Relaxed structures from a DFT study of Mg on Hf's site next to interstitial H in HfO2 (P21/c)

They can include metastable forms and reference structures, such as a clean host or a free molecule. Learned potentials proposed many of the starting structures, and made any amorphous part.

A periodic cell (HHf47MgO96, charge -1), relaxed in HSE06:
145
Lattice="-4.2463 10.3485 -5.2284 4.2463 10.3485 5.2284 11.134 -5.1742 -5.2284" pbc="T T T"
Hf 7.768 7.558 -8.917
O 6.266 6.373 -7.986
O 6.748 9.09 -7.765
O 6.689 3.89 -7.721
O 8.555 6.874 -7.052
O 8.524 1.708 -7.046
O 3.329 6.98 -6.981
Mg 5.227 7.825 -6.93
Hf 5.115 2.803 -6.754
Hf -0.012 7.973 -6.76
Hf 7.347 0.208 -6.312
Hf 2.231 5.427 -6.325
Hf 7.328 5.412 -6.316
Hf 7.302 10.503 -6.324
Hf 2.147 10.622 -6.327
O 9.073 -0.861 -6.05
H 3.411 8.467 -6.104
O 3.943 4.326 -6.05
O 9.054 4.29 -6.017
O 3.835 9.353 -6.03
O -1.195 9.474 -6.03
O 9.063 9.465 -6.028
O 10.894 -3.844 -5.355
O 0.626 11.696 -5.351
O 5.739 11.664 -5.351
O 5.763 1.326 -5.343
O 10.902 1.339 -5.339
O 0.633 6.512 -5.335
O 5.812 6.495 -5.325
O 10.909 6.507 -5.346
O 10.898 11.679 -5.342
O 6.249 3.831 -5.12
O 1.118 9.024 -5.112
O 6.278 9.093 -5.04
O 2.974 11.237 -4.472
O 8.086 0.883 -4.437
O 2.946 6.051 -4.416
O 8.119 6.075 -4.438
O -2.165 11.225 -4.44
O 8.092 11.236 -4.437
Hf 4.696 5.002 -4.169
Hf 9.798 -0.252 -4.117
Hf 9.799 4.959 -4.143
Hf -0.469 10.132 -4.138
Hf 4.702 10.111 -4.124
Hf 9.79 10.131 -4.144
Hf 9.815 15.3 -4.133
Hf 6.904 2.373 -3.715
Hf 12.02 2.357 -3.69
Hf 1.759 7.544 -3.686
Hf 12.027 7.548 -3.698
Hf 6.886 7.556 -3.739
Hf 1.79 12.72 -3.703
Hf 6.91 12.712 -3.71
Hf 12.022 12.716 -3.696
O 8.626 -1.717 -3.474
O 3.496 3.476 -3.429
O 8.61 3.47 -3.405
O -1.639 8.636 -3.41
O 3.475 8.646 -3.406
O 8.621 8.641 -3.408
O -1.613 13.799 -3.423
O 3.494 13.821 -3.408
O 8.623 13.8 -3.415
O 5.317 1.279 -2.735
O 10.437 1.252 -2.724
O 0.194 6.426 -2.724
O 5.32 6.447 -2.725
O 10.464 6.427 -2.729
O 0.22 11.599 -2.736
O 5.333 11.596 -2.733
O 10.455 11.593 -2.726
O 5.307 16.784 -2.731
O 5.787 -1.225 -2.497
O 0.683 3.92 -2.508
O 5.811 3.935 -2.508
O 10.93 3.914 -2.491
O 0.671 9.089 -2.491
O 5.786 9.091 -2.476
O 10.937 9.084 -2.497
O 0.693 14.265 -2.499
O 5.813 14.274 -2.503
O 2.519 1.719 -1.822
O 7.65 1.682 -1.828
O 12.76 1.694 -1.815
O 2.507 6.89 -1.809
O 7.646 6.88 -1.828
O 12.772 6.885 -1.807
O 2.535 12.048 -1.827
O 7.639 12.06 -1.812
O 2.514 17.233 -1.813
Hf -0.89 2.805 -1.529
Hf 4.221 2.834 -1.547
Hf 9.364 2.795 -1.525
Hf -0.901 7.978 -1.514
Hf 4.229 7.972 -1.52
Hf 9.359 7.969 -1.53
Hf -0.889 13.15 -1.532
Hf 4.246 13.161 -1.53
Hf 1.333 0.22 -1.087
Hf 1.319 5.392 -1.082
Hf 6.468 5.397 -1.092
Hf 11.589 5.388 -1.079
Hf 1.338 10.563 -1.085
Hf 6.459 10.564 -1.082
Hf 1.332 15.736 -1.083
O 3.048 4.313 -0.804
O 8.172 4.288 -0.794
O 13.304 4.296 -0.801
O 3.049 9.47 -0.79
O 8.168 9.463 -0.794
O 3.048 14.642 -0.799
O 4.891 6.506 -0.112
O 10.02 6.497 -0.12
O 4.891 11.68 -0.119
O 0.244 3.839 0.093
O 5.367 3.844 0.11
O 10.493 3.831 0.112
O 0.243 9.021 0.122
O 5.361 9.017 0.126
O 10.484 9.017 0.115
O 0.243 14.193 0.117
O 5.362 14.191 0.111
O 0.242 19.362 0.116
O 2.08 6.047 0.8
O 12.323 6.023 0.827
O 7.207 6.055 0.796
O 2.082 11.227 0.8
O 7.205 11.226 0.797
O 2.079 16.396 0.799
Hf 3.795 4.955 1.087
Hf 8.932 4.969 1.087
Hf 3.792 10.13 1.095
Hf 8.92 10.129 1.08
Hf 3.796 15.304 1.084
Hf 6.017 7.545 1.532
Hf 6.027 12.73 1.52
Hf 11.196 7.565 1.554
O 2.604 8.633 1.817
O 7.727 8.642 1.818
O 2.614 13.806 1.81
O 4.447 6.425 2.501
O 4.455 11.606 2.493
O 4.917 9.089 2.734
Hf 3.334 7.965 3.702

A periodic cell (HHf47MgO96, charge -3), relaxed in HSE06:
145
Lattice="-4.2463 10.3485 -5.2284 4.2463 10.3485 5.2284 11.134 -5.1742 -5.2284" pbc="T T T"
Hf 7.778 7.556 -8.921
O 6.226 6.426 -7.957
O 6.669 3.899 -7.72
O 6.694 9.091 -7.745
O 8.554 6.876 -7.056
O 8.51 1.696 -7.043
O 3.397 6.902 -7.007
Hf 5.081 2.784 -6.758
Hf -0.011 7.979 -6.749
Hf 5.116 7.984 -6.631
Hf 7.33 0.202 -6.311
Hf 2.211 5.398 -6.303
Hf 7.369 5.38 -6.329
Hf 2.212 10.588 -6.321
Hf 7.347 10.572 -6.334
O 9.118 9.505 -6.065
O 3.977 9.597 -6.125
O 9.046 -0.892 -6.013
O 3.911 4.281 -6.023
O 9.057 4.271 -6.012
O -1.221 9.454 -6.016
O 5.767 1.316 -5.351
O 5.839 6.403 -5.389
O 10.913 6.497 -5.353
O 0.62 11.682 -5.356
O 5.798 11.705 -5.358
O 10.889 -3.849 -5.344
O 10.89 1.323 -5.339
O 0.634 6.497 -5.349
O 10.913 11.685 -5.338
O 6.469 9.086 -5.187
O 6.239 3.814 -5.115
O 1.096 9.029 -5.121
H 4.693 8.038 -4.608
O 2.969 11.266 -4.481
O 8.127 11.262 -4.454
O 8.081 0.868 -4.425
O 2.972 6.073 -4.434
O 8.101 6.064 -4.442
O -2.174 11.228 -4.435
Hf 4.628 9.965 -4.151
Hf 9.786 10.115 -4.152
Hf 9.798 -0.237 -4.124
Hf 4.686 4.958 -4.134
Hf 9.79 4.976 -4.146
Hf -0.46 10.127 -4.134
Hf 9.792 15.306 -4.118
Hf 6.902 2.375 -3.705
Hf 12.032 2.377 -3.699
Hf 12.032 7.54 -3.708
Hf 6.793 7.573 -3.716
Hf 1.787 12.707 -3.72
Hf 6.874 12.682 -3.705
Hf 12.014 12.711 -3.695
Hf 1.804 7.565 -3.636
O 8.621 -1.718 -3.385
O 3.479 3.475 -3.403
O 8.621 3.463 -3.418
O -1.677 8.648 -3.404
O 8.613 8.637 -3.423
O -1.625 13.81 -3.422
O 3.484 13.836 -3.41
O 8.595 13.816 -3.401
O 3.214 8.892 -3.258
O 0.217 11.611 -2.757
O 5.326 1.25 -2.738
O 10.457 1.26 -2.739
O 0.144 6.432 -2.733
O 5.344 6.365 -2.75
O 10.467 6.432 -2.732
O 5.312 11.578 -2.739
O 10.446 11.59 -2.731
O 5.344 16.78 -2.727
O 5.811 -1.257 -2.493
O 0.68 3.923 -2.502
O 5.803 3.893 -2.495
O 10.926 3.925 -2.482
O 0.599 9.095 -2.477
O 5.818 9.067 -2.537
O 10.933 9.087 -2.496
O 0.691 14.282 -2.506
O 5.803 14.263 -2.494
O 2.525 1.694 -1.826
O 7.626 1.75 -1.825
O 12.783 1.735 -1.824
O 2.469 6.84 -1.831
O 7.648 6.88 -1.846
O 12.777 6.88 -1.811
O 7.634 12.02 -1.832
O 2.526 12.057 -1.833
O 2.529 17.219 -1.827
Mg 4.135 7.942 -1.556
Hf -0.886 2.802 -1.529
Hf 4.232 2.81 -1.525
Hf 9.352 2.812 -1.513
Hf -0.899 7.961 -1.517
Hf 9.336 7.972 -1.55
Hf -0.867 13.147 -1.543
Hf 4.243 13.14 -1.54
Hf 1.325 0.218 -1.085
Hf 1.341 5.409 -1.096
Hf 6.422 5.439 -1.099
Hf 11.583 5.394 -1.078
Hf 1.408 10.516 -1.077
Hf 6.399 10.496 -1.113
Hf 1.34 15.744 -1.091
O 3.043 4.283 -0.786
O 8.17 4.31 -0.798
O 13.295 4.303 -0.773
O 8.174 9.463 -0.802
O 3.049 14.633 -0.793
O 3.04 9.454 -0.702
O 4.909 6.5 -0.075
O 10.023 6.514 -0.121
O 4.889 11.693 -0.12
O 0.222 3.826 0.116
O 5.369 3.838 0.109
O 10.489 3.858 0.126
O 0.236 9.011 0.132
O 10.492 9.017 0.121
O 0.257 14.185 0.117
O 5.37 14.195 0.119
O 0.225 19.371 0.137
O 5.454 9.097 0.208
O 2.07 6.047 0.811
O 7.24 6.095 0.778
O 12.328 6.056 0.815
O 2.094 11.255 0.804
O 7.227 11.253 0.777
O 2.08 16.403 0.794
Hf 3.814 4.988 1.073
Hf 8.915 4.97 1.078
Hf 3.803 10.098 1.067
Hf 8.905 10.131 1.077
Hf 3.8 15.313 1.086
Hf 6.004 7.559 1.499
Hf 11.163 7.564 1.547
Hf 6.025 12.707 1.515
O 7.745 8.645 1.831
O 2.604 13.828 1.83
O 2.595 8.657 1.859
O 4.443 6.442 2.515
O 4.458 11.612 2.503
O 4.917 9.083 2.765
Hf 3.351 7.984 3.717

A periodic cell (HHf47MgO96, charge -1), relaxed in DD-r2SCAN (22% exact exchange):
145
Lattice="-4.2408 10.328 -5.2028 4.2408 10.328 5.2028 11.0645 -5.164 -5.2028" pbc="T T T"
Hf 7.7 7.545 -8.872
O 6.204 6.361 -7.941
O 6.638 3.886 -7.688
O 6.694 9.076 -7.728
O 8.446 1.726 -6.994
O 8.478 6.88 -6.999
O 3.283 6.981 -6.934
Mg 5.179 7.811 -6.889
Hf 5.071 2.795 -6.72
Hf -0.031 7.955 -6.726
Hf 7.291 0.205 -6.281
Hf 2.2 5.414 -6.295
Hf 7.269 5.4 -6.286
Hf 7.247 10.481 -6.294
Hf 2.115 10.599 -6.295
H 3.381 8.47 -6.077
O 9.024 -0.839 -6.038
O 3.919 4.335 -6.036
O 9.005 4.302 -6.005
O 3.811 9.35 -6.016
O -1.192 9.476 -6.018
O 9.015 9.467 -6.016
O 10.818 -3.835 -5.323
O 5.713 1.327 -5.312
O 10.825 1.338 -5.307
O 0.607 6.501 -5.304
O 5.759 6.486 -5.295
O 10.832 6.496 -5.314
O 5.688 11.642 -5.321
O 0.6 11.675 -5.319
O 10.822 11.658 -5.31
O 6.208 3.823 -5.099
O 1.104 9.005 -5.091
O 6.235 9.072 -5.023
O 8.018 0.861 -4.398
O 2.905 6.021 -4.378
O 8.049 6.043 -4.397
O -2.183 11.184 -4.4
O 2.933 11.199 -4.434
O 8.025 11.195 -4.396
Hf 9.739 -0.248 -4.097
Hf 4.661 4.995 -4.148
Hf 9.739 4.953 -4.123
Hf -0.478 10.116 -4.116
Hf 4.666 10.094 -4.105
Hf 9.73 10.114 -4.123
Hf 9.755 15.275 -4.112
Hf 6.857 2.372 -3.697
Hf 11.948 2.357 -3.673
Hf 1.737 7.533 -3.669
Hf 6.838 7.545 -3.721
Hf 11.955 7.537 -3.68
Hf 1.767 12.699 -3.685
Hf 6.862 12.69 -3.691
Hf 11.95 12.695 -3.678
O 8.589 -1.735 -3.476
O 8.571 3.443 -3.405
O 3.481 3.451 -3.429
O -1.628 8.599 -3.412
O 3.459 8.612 -3.406
O 8.581 8.604 -3.409
O -1.604 13.754 -3.422
O 3.48 13.775 -3.408
O 8.583 13.754 -3.415
O 10.372 1.248 -2.706
O 5.275 1.274 -2.716
O 0.178 6.412 -2.705
O 5.278 6.431 -2.706
O 10.397 6.413 -2.71
O 0.203 11.575 -2.717
O 5.292 11.571 -2.714
O 10.388 11.569 -2.707
O 5.267 16.749 -2.712
O 5.759 -1.221 -2.49
O 0.678 3.915 -2.5
O 5.781 3.928 -2.5
O 10.874 3.909 -2.485
O 0.665 9.074 -2.483
O 5.756 9.074 -2.469
O 10.881 9.069 -2.489
O 0.687 14.24 -2.492
O 5.782 14.248 -2.496
O 2.486 1.736 -1.796
O 7.595 1.695 -1.804
O 12.678 1.712 -1.788
O 2.475 6.896 -1.783
O 7.587 6.887 -1.8
O 12.689 6.892 -1.78
O 2.502 12.044 -1.8
O 7.581 12.057 -1.785
O 2.482 17.22 -1.786
Hf -0.89 2.796 -1.52
Hf 4.196 2.826 -1.538
Hf 9.315 2.787 -1.518
Hf -0.901 7.96 -1.506
Hf 4.204 7.954 -1.512
Hf 9.309 7.95 -1.521
Hf -0.889 13.121 -1.524
Hf 4.222 13.132 -1.522
Hf 1.321 0.217 -1.081
Hf 1.306 5.378 -1.077
Hf 6.43 5.383 -1.086
Hf 11.527 5.374 -1.074
Hf 1.325 10.539 -1.079
Hf 6.421 10.54 -1.077
Hf 1.319 15.702 -1.077
O 3.044 4.325 -0.817
O 8.142 4.297 -0.807
O 13.249 4.308 -0.814
O 3.044 9.471 -0.803
O 8.139 9.465 -0.808
O 3.043 14.633 -0.812
O 4.859 6.496 -0.106
O 9.963 6.487 -0.114
O 4.859 11.659 -0.112
O 0.249 3.83 0.089
O 5.345 3.835 0.105
O 10.446 3.821 0.106
O 0.247 9.001 0.117
O 5.341 8.998 0.12
O 10.439 8.998 0.11
O 0.247 14.163 0.111
O 5.342 14.163 0.105
O 0.246 19.323 0.111
O 2.057 6.017 0.813
O 7.159 6.024 0.81
O 12.249 5.991 0.839
O 2.059 11.185 0.815
O 7.157 11.185 0.811
O 2.056 16.344 0.813
Hf 3.779 4.948 1.083
Hf 8.892 4.963 1.082
Hf 3.777 10.114 1.09
Hf 8.88 10.112 1.075
Hf 3.781 15.278 1.079
Hf 5.99 7.533 1.524
Hf 11.145 7.553 1.547
Hf 5.999 12.709 1.512
O 2.61 8.597 1.791
O 7.708 8.605 1.792
O 2.619 13.759 1.784
O 4.425 6.411 2.495
O 4.433 11.581 2.487
O 4.907 9.074 2.716
Hf 3.329 7.948 3.686

A periodic cell (HHf47MgO96, charge -3), relaxed in DD-r2SCAN (22% exact exchange):
145
Lattice="-4.2408 10.328 -5.2028 4.2408 10.328 5.2028 11.0645 -5.164 -5.2028" pbc="T T T"
Hf 7.714 7.547 -8.875
O 6.166 6.414 -7.909
O 6.623 3.897 -7.687
O 6.648 9.079 -7.709
O 8.436 1.716 -6.99
O 3.344 6.911 -6.958
O 8.48 6.883 -7.003
Hf 5.04 2.779 -6.724
Hf -0.026 7.962 -6.715
Hf 5.069 7.969 -6.599
Hf 7.278 0.202 -6.28
Hf 2.181 5.387 -6.273
Hf 7.314 5.368 -6.296
Hf 7.294 10.548 -6.301
Hf 2.185 10.569 -6.296
O 3.965 9.62 -6.135
O 9.002 -0.865 -6.001
O 3.893 4.298 -6.012
O 9.013 4.285 -5.999
O -1.216 9.457 -6.003
O 9.068 9.503 -6.049
O 10.816 -3.837 -5.31
O 5.72 1.32 -5.32
O 10.817 1.324 -5.306
O 5.798 6.399 -5.349
O 0.611 6.489 -5.317
O 10.843 6.486 -5.322
O 0.597 11.664 -5.325
O 5.75 11.683 -5.325
O 10.839 11.664 -5.306
O 6.42 9.058 -5.156
O 6.204 3.81 -5.096
O 1.089 9.013 -5.101
H 4.591 8.034 -4.654
O 2.936 11.236 -4.453
O 8.016 0.849 -4.384
O 2.933 6.047 -4.395
O 8.046 6.035 -4.4
O -2.187 11.189 -4.395
O 8.064 11.219 -4.413
Hf 9.741 -0.231 -4.101
Hf 4.655 4.959 -4.113
Hf 9.741 4.969 -4.125
Hf 4.591 9.952 -4.142
Hf -0.465 10.112 -4.114
Hf 9.734 10.101 -4.132
Hf 9.737 15.282 -4.096
Hf 6.859 2.379 -3.689
Hf 11.963 2.375 -3.678
Hf 11.966 7.53 -3.69
Hf 6.77 7.557 -3.692
Hf 1.768 12.687 -3.703
Hf 6.829 12.661 -3.687
Hf 11.946 12.691 -3.677
Hf 1.789 7.559 -3.615
O 8.585 -1.735 -3.393
O 8.588 3.439 -3.421
O 3.468 3.453 -3.404
O -1.662 8.614 -3.405
O 8.582 8.602 -3.42
O -1.612 13.765 -3.42
O 3.472 13.792 -3.408
O 8.56 13.77 -3.402
O 3.191 8.884 -3.235
O 5.287 1.25 -2.722
O 10.392 1.259 -2.718
O 0.135 6.42 -2.714
O 5.307 6.364 -2.733
O 10.407 6.42 -2.712
O 0.205 11.588 -2.739
O 5.273 11.553 -2.723
O 10.383 11.568 -2.712
O 5.304 16.747 -2.708
O 5.782 -1.249 -2.488
O 0.68 3.92 -2.494
O 5.775 3.897 -2.49
O 10.875 3.921 -2.475
O 5.784 9.05 -2.535
O 0.594 9.081 -2.469
O 10.884 9.074 -2.489
O 5.776 14.238 -2.487
O 0.69 14.257 -2.499
O 2.497 1.712 -1.8
O 7.565 1.78 -1.801
O 12.702 1.75 -1.792
O 2.446 6.848 -1.804
O 7.6 6.886 -1.816
O 12.7 6.889 -1.782
O 2.5 12.048 -1.81
O 7.579 12.019 -1.805
O 2.5 17.206 -1.799
Hf -0.881 2.797 -1.519
Hf 4.211 2.805 -1.518
Hf 9.305 2.804 -1.505
Hf -0.895 7.945 -1.508
Mg 4.119 7.93 -1.544
Hf 9.296 7.957 -1.538
Hf -0.863 13.118 -1.534
Hf 4.223 13.11 -1.532
Hf 1.317 0.217 -1.078
Hf 1.334 5.399 -1.089
Hf 6.387 5.428 -1.094
Hf 11.526 5.381 -1.072
Hf 1.402 10.491 -1.074
Hf 6.364 10.472 -1.112
Hf 1.332 15.71 -1.086
O 3.04 4.294 -0.798
O 8.143 4.323 -0.811
O 13.245 4.316 -0.785
O 8.146 9.465 -0.817
O 3.047 14.623 -0.805
O 3.039 9.449 -0.705
O 4.881 6.491 -0.072
O 9.972 6.505 -0.114
O 4.861 11.672 -0.115
O 0.23 3.819 0.112
O 5.353 3.832 0.103
O 10.446 3.849 0.12
O 0.246 8.992 0.127
O 10.448 8.999 0.113
O 0.265 14.156 0.111
O 5.353 14.167 0.113
O 0.234 19.332 0.132
O 5.434 9.074 0.198
O 2.051 6.017 0.826
O 12.257 6.024 0.83
O 7.194 6.065 0.792
O 2.075 11.214 0.82
O 7.182 11.214 0.79
O 2.061 16.352 0.809
Hf 3.802 4.982 1.07
Hf 8.879 4.964 1.073
Hf 3.792 10.081 1.065
Hf 8.867 10.117 1.071
Hf 3.79 15.289 1.082
Hf 5.979 7.549 1.492
Hf 11.112 7.553 1.538
Hf 6.001 12.687 1.508
O 2.602 8.621 1.838
O 7.727 8.611 1.805
O 2.614 13.783 1.805
O 4.424 6.429 2.509
O 4.44 11.589 2.497
O 4.911 9.069 2.747
Hf 3.349 7.966 3.701

A periodic cell (HHf47MgO96, charge -1), relaxed in r2SCAN:
145
Lattice="-4.2421 10.3633 -5.2226 4.2421 10.3633 5.2226 11.0983 -5.1817 -5.2226" pbc="T T T"
Hf 7.731 7.567 -8.909
O 6.227 6.384 -7.972
O 6.725 9.107 -7.756
O 6.67 3.9 -7.715
O 8.479 1.732 -7.018
O 8.509 6.904 -7.023
O 3.303 7.005 -6.959
Mg 5.205 7.846 -6.909
Hf -0.019 7.987 -6.75
Hf 5.095 2.81 -6.744
Hf 7.316 0.211 -6.307
Hf 2.214 5.438 -6.32
Hf 7.296 5.422 -6.311
Hf 7.272 10.522 -6.32
O 9.052 -0.842 -6.063
O 3.936 4.35 -6.062
H 3.391 8.498 -6.099
O 9.034 4.317 -6.029
O 3.829 9.384 -6.041
O -1.188 9.508 -6.043
O 9.043 9.5 -6.041
O 10.848 -3.847 -5.345
O 5.73 1.332 -5.335
O 10.855 1.344 -5.33
O 0.614 6.524 -5.326
O 5.778 6.508 -5.318
O 10.862 6.519 -5.337
O 0.606 11.715 -5.342
O 5.706 11.682 -5.343
O 10.852 11.699 -5.333
O 6.235 3.835 -5.117
O 1.118 9.034 -5.109
O 6.259 9.099 -5.044
O 8.046 0.864 -4.413
O 2.921 6.042 -4.393
O 8.077 6.063 -4.411
O -2.179 11.222 -4.415
O 2.948 11.237 -4.448
O 8.052 11.233 -4.41
Hf 4.681 5.007 -4.161
Hf 9.77 -0.253 -4.112
Hf 9.77 4.965 -4.136
Hf -0.471 10.145 -4.131
Hf 4.686 10.124 -4.119
Hf 9.761 10.144 -4.137
Hf 9.786 15.322 -4.125
Hf 6.877 2.374 -3.713
Hf 11.98 2.36 -3.688
Hf 1.746 7.554 -3.685
Hf 6.858 7.566 -3.736
Hf 11.986 7.557 -3.696
Hf 1.776 12.737 -3.701
Hf 6.882 12.728 -3.707
Hf 11.981 12.734 -3.694
O 8.611 -1.74 -3.49
O 3.493 3.463 -3.444
O 8.595 3.455 -3.42
O -1.628 8.629 -3.426
O 3.471 8.641 -3.421
O 8.605 8.633 -3.424
O -1.604 13.801 -3.438
O 3.491 13.822 -3.423
O 8.607 13.801 -3.43
O 5.287 1.279 -2.73
O 10.397 1.252 -2.719
O 0.179 6.433 -2.718
O 10.422 6.434 -2.723
O 5.292 6.453 -2.718
O 0.205 11.614 -2.729
O 5.305 11.61 -2.727
O 10.413 11.608 -2.719
O 5.279 16.806 -2.724
O 5.778 -1.224 -2.497
O 0.687 3.929 -2.507
O 5.801 3.943 -2.508
O 10.906 3.923 -2.492
O 0.675 9.105 -2.491
O 5.777 9.106 -2.477
O 10.914 9.1 -2.497
O 0.696 14.289 -2.499
O 5.803 14.298 -2.503
O 2.497 1.742 -1.8
O 7.617 1.701 -1.808
O 12.711 1.717 -1.793
O 2.486 6.919 -1.788
O 7.61 6.91 -1.805
O 12.723 6.916 -1.785
O 2.512 12.086 -1.804
O 7.603 12.098 -1.79
O 2.492 17.279 -1.791
Hf -0.888 2.811 -1.525
Hf 4.21 2.841 -1.542
Hf 9.34 2.801 -1.522
Hf -0.899 7.992 -1.51
Hf 4.218 7.986 -1.516
Hf 9.334 7.982 -1.525
Hf -0.887 13.171 -1.528
Hf 4.235 13.182 -1.526
Hf 1.324 0.223 -1.087
Hf 6.371 0.277 -1.098
Hf 1.309 5.402 -1.083
Hf 6.446 5.407 -1.092
Hf 11.553 5.398 -1.08
Hf 1.328 10.58 -1.085
Hf 6.436 10.581 -1.083
Hf 1.322 15.761 -1.084
O 3.05 4.34 -0.822
O 8.16 4.312 -0.813
O 13.279 4.323 -0.819
O 3.051 9.504 -0.808
O 8.157 9.497 -0.813
O 3.05 14.683 -0.817
O 4.867 6.519 -0.109
O 9.983 6.51 -0.116
O 4.866 11.7 -0.115
O 0.252 3.843 0.091
O 5.361 3.848 0.108
O 10.474 3.833 0.109
O 0.252 9.031 0.12
O 5.356 9.028 0.123
O 10.466 9.028 0.112
O 0.251 14.21 0.114
O 5.357 14.21 0.108
O 0.25 19.389 0.113
O 2.062 6.037 0.819
O 7.176 6.044 0.816
O 12.278 6.012 0.844
O 2.064 11.224 0.82
O 7.174 11.223 0.816
O 2.061 16.4 0.819
Hf 3.789 4.96 1.089
Hf 8.913 4.974 1.088
Hf 3.786 10.144 1.096
Hf 8.9 10.142 1.081
Hf 3.79 15.325 1.085
Hf 5.999 7.554 1.528
Hf 11.165 7.574 1.55
Hf 6.009 12.747 1.516
O 2.611 8.626 1.796
O 7.721 8.634 1.796
O 2.62 13.806 1.789
O 4.428 6.432 2.502
O 4.435 11.621 2.494
O 4.917 9.106 2.729
Hf 3.332 7.98 3.701

A periodic cell (HHf47MgO96, charge -3), relaxed in r2SCAN:
145
Lattice="-4.2421 10.3633 -5.2226 4.2421 10.3633 5.2226 11.0983 -5.1817 -5.2226" pbc="T T T"
Hf 7.745 7.568 -8.911
O 6.189 6.436 -7.943
O 6.654 3.911 -7.714
O 6.679 9.11 -7.737
O 8.468 1.722 -7.015
O 3.367 6.934 -6.982
O 8.512 6.909 -7.027
Hf 5.063 2.793 -6.748
Hf -0.014 7.995 -6.739
Hf 5.095 7.999 -6.623
Hf 7.303 0.208 -6.307
Hf 2.195 5.411 -6.298
Hf 7.341 5.392 -6.323
Hf 2.197 10.609 -6.321
Hf 7.318 10.589 -6.328
O 3.98 9.648 -6.156
O 9.098 9.538 -6.075
O 9.03 -0.868 -6.026
O 3.909 4.312 -6.036
O 9.042 4.301 -6.024
O -1.211 9.49 -6.029
O 5.816 6.419 -5.372
O 10.846 -3.85 -5.333
O 5.738 1.325 -5.343
O 10.846 1.329 -5.328
O 0.618 6.513 -5.338
O 10.872 6.51 -5.344
O 0.603 11.705 -5.348
O 5.767 11.723 -5.348
O 10.87 11.705 -5.329
O 6.453 9.091 -5.175
O 6.23 3.822 -5.113
O 1.101 9.044 -5.118
H 4.625 8.064 -4.665
O 2.95 11.271 -4.465
O 8.044 0.852 -4.399
O 2.951 6.07 -4.41
O 8.071 6.056 -4.414
O -2.184 11.227 -4.41
O 8.09 11.258 -4.428
Hf 4.61 9.981 -4.158
Hf 9.771 -0.237 -4.116
Hf 4.675 4.97 -4.127
Hf 9.77 4.982 -4.138
Hf -0.458 10.143 -4.127
Hf 9.764 10.131 -4.146
Hf 9.767 15.329 -4.11
Hf 6.879 2.381 -3.705
Hf 11.995 2.378 -3.694
Hf 6.786 7.581 -3.71
Hf 11.996 7.552 -3.705
Hf 1.776 12.725 -3.718
Hf 6.849 12.699 -3.702
Hf 11.978 12.73 -3.693
Hf 1.794 7.578 -3.631
O 8.607 -1.74 -3.406
O 3.479 3.465 -3.419
O 8.611 3.45 -3.435
O -1.661 8.643 -3.421
O 8.605 8.631 -3.436
O -1.612 13.813 -3.436
O 3.485 13.838 -3.424
O 8.583 13.817 -3.417
O 3.207 8.904 -3.254
O 0.206 11.628 -2.751
O 5.301 1.254 -2.734
O 10.417 1.262 -2.731
O 0.135 6.441 -2.726
O 5.317 6.388 -2.743
O 10.431 6.441 -2.724
O 5.287 11.59 -2.736
O 10.408 11.607 -2.725
O 5.317 16.803 -2.72
O 5.803 -1.253 -2.494
O 0.688 3.934 -2.501
O 5.796 3.912 -2.497
O 10.907 3.935 -2.482
O 0.603 9.113 -2.475
O 5.806 9.08 -2.542
O 10.916 9.106 -2.496
O 0.698 14.307 -2.507
O 5.797 14.288 -2.494
O 2.507 1.719 -1.804
O 7.588 1.784 -1.804
O 12.736 1.757 -1.797
O 2.454 6.873 -1.809
O 7.621 6.91 -1.822
O 12.733 6.913 -1.787
O 2.51 12.091 -1.814
O 7.601 12.06 -1.809
O 2.511 17.266 -1.803
Mg 4.137 7.956 -1.55
Hf -0.879 2.811 -1.523
Hf 4.225 2.82 -1.522
Hf 9.331 2.82 -1.509
Hf -0.893 7.977 -1.512
Hf 9.321 7.99 -1.542
Hf -0.86 13.169 -1.538
Hf 4.237 13.161 -1.536
Hf 1.32 0.223 -1.085
Hf 1.335 5.422 -1.095
Hf 11.552 5.405 -1.077
Hf 6.403 5.451 -1.099
Hf 1.405 10.534 -1.077
Hf 6.378 10.512 -1.118
Hf 1.335 15.769 -1.092
O 3.047 4.31 -0.803
O 8.162 4.338 -0.815
O 13.275 4.331 -0.791
O 8.164 9.499 -0.822
O 3.054 14.674 -0.811
O 3.046 9.485 -0.714
O 4.889 6.515 -0.076
O 9.991 6.528 -0.116
O 4.869 11.713 -0.118
O 0.233 3.831 0.115
O 5.369 3.845 0.106
O 10.474 3.861 0.123
O 0.25 9.022 0.131
O 10.475 9.029 0.116
O 0.269 14.205 0.113
O 5.368 14.215 0.116
O 0.237 19.398 0.134
O 5.448 9.102 0.196
O 2.057 6.039 0.83
O 12.286 6.045 0.836
O 7.211 6.085 0.799
O 2.079 11.252 0.826
O 7.198 11.252 0.796
O 2.066 16.408 0.814
Hf 3.811 4.995 1.076
Hf 8.899 4.976 1.08
Hf 3.8 10.111 1.069
Hf 8.887 10.147 1.077
Hf 3.798 15.335 1.088
Hf 5.989 7.571 1.496
Hf 11.133 7.574 1.542
Hf 6.011 12.726 1.512
O 2.605 8.649 1.84
O 7.741 8.64 1.809
O 2.615 13.83 1.809
O 4.427 6.451 2.515
O 4.442 11.629 2.503
O 4.922 9.101 2.757
Hf 3.353 7.999 3.716
